Relaxed crystal structures

Co(SCN)2 (P-1), relaxed in r2SCAN+rVV10:
{"group": "P-1", "cell": {"a": 3.61, "b": 5.355, "c": 5.958, "alpha": 75.1, "beta": 87.72, "gamma": 72.37}, "sites": [["Co", "1a", 0, 0, 0], ["C", "2i", 0.2302, 0.5281, 0.7896], ["N", "2i", 0.1376, 0.733, 0.8419], ["S", "2i", 0.3585, 0.2282, 0.7352]]}

LiMg(CN2)(N3) (P2/m), relaxed in r2SCAN+rVV10:
{"group": "P2/m", "cell": {"a": 5.652, "b": 3.204, "c": 5.208, "beta": 115.66}, "sites": [["Mg", "1a", 0, 0, 0], ["Li", "1e", 0.5, 0.5, 0], ["C", "1f", 0, 0.5, 0.5], ["N", "2n", 0.0506, 0.5, 0.7538], ["N", "1g", 0.5, 0, 0.5], ["N", "2m", 0.5597, 0, 0.7447]]}

Li3Ca2(CN2)2(N3)3 (C2/m), relaxed in r2SCAN+rVV10:
{"group": "C2/m", "cell": {"a": 29.054, "b": 3.51, "c": 5.301, "beta": 113.87}, "sites": [["Li", "2a", 0, 0, 0], ["Li", "4i", 0.5936, 0, 1.0008], ["Ca", "4i", 0.1956, 0, 1.002], ["C", "4i", 0.693, 0, 0.4853], ["N", "4i", 0.7135, 0, 0.739], ["N", "4i", 0.6726, 0, 0.2333], ["N", "2d", 0, 0.5, 0.5], ["N", "4i", 0.5104, 0, 0.7383], ["N", "4i", 0.0918, 0, 0.4625], ["N", "4i", 0.1041, 0, 0.7025], ["N", "4i", 0.0794, 0, 0.223]]}

Na3Mg2(CN2)2(N3)3 (C2/m), relaxed in r2SCAN+rVV10:
{"group": "C2/m", "cell": {"a": 29.855, "b": 3.343, "c": 5.178, "beta": 109.88}, "sites": [["Na", "2a", 0, 0, 0], ["Na", "4i", 0.6066, 0, 0.0571], ["Mg", "4i", 0.206, 0, 0.0304], ["C", "4i", 0.7043, 0, 0.5252], ["N", "4i", 0.7169, 0, 0.7779], ["N", "4i", 0.6921, 0, 0.2748], ["N", "2d", 0, 0.5, 0.5], ["N", "4i", 0.5244, 0, 0.7316], ["N", "4i", 0.1045, 0, 0.5515], ["N", "4i", 0.1276, 0, 0.7848], ["N", "4i", 0.0809, 0, 0.319]]}

LiCo(CN2)2 (C2/c), relaxed in r2SCAN+rVV10:
{"group": "C2/c", "cell": {"a": 9.877, "b": 6.114, "c": 5.254, "beta": 111.32}, "sites": [["Co", "4e", 0, 0.1153, 0.25], ["Li", "4e", 0, 0.6218, 0.25], ["C", "8f", 0.2447, 0.1295, 0.7284], ["N", "8f", 0.1102, 0.1091, 0.6474], ["N", "8f", 0.3742, 0.1503, 0.7996]]}

LiCr(CN2)2 (C2/c), relaxed in r2SCAN+rVV10:
{"group": "C2/c", "cell": {"a": 10.081, "b": 6.302, "c": 5.42, "beta": 111.6}, "sites": [["Cr", "4e", 0, 0.1204, 0.25], ["Li", "4e", 0, 0.6202, 0.25], ["C", "8f", 0.2468, 0.128, 0.734], ["N", "8f", 0.1151, 0.1111, 0.6532], ["N", "8f", 0.3747, 0.1446, 0.8105]]}
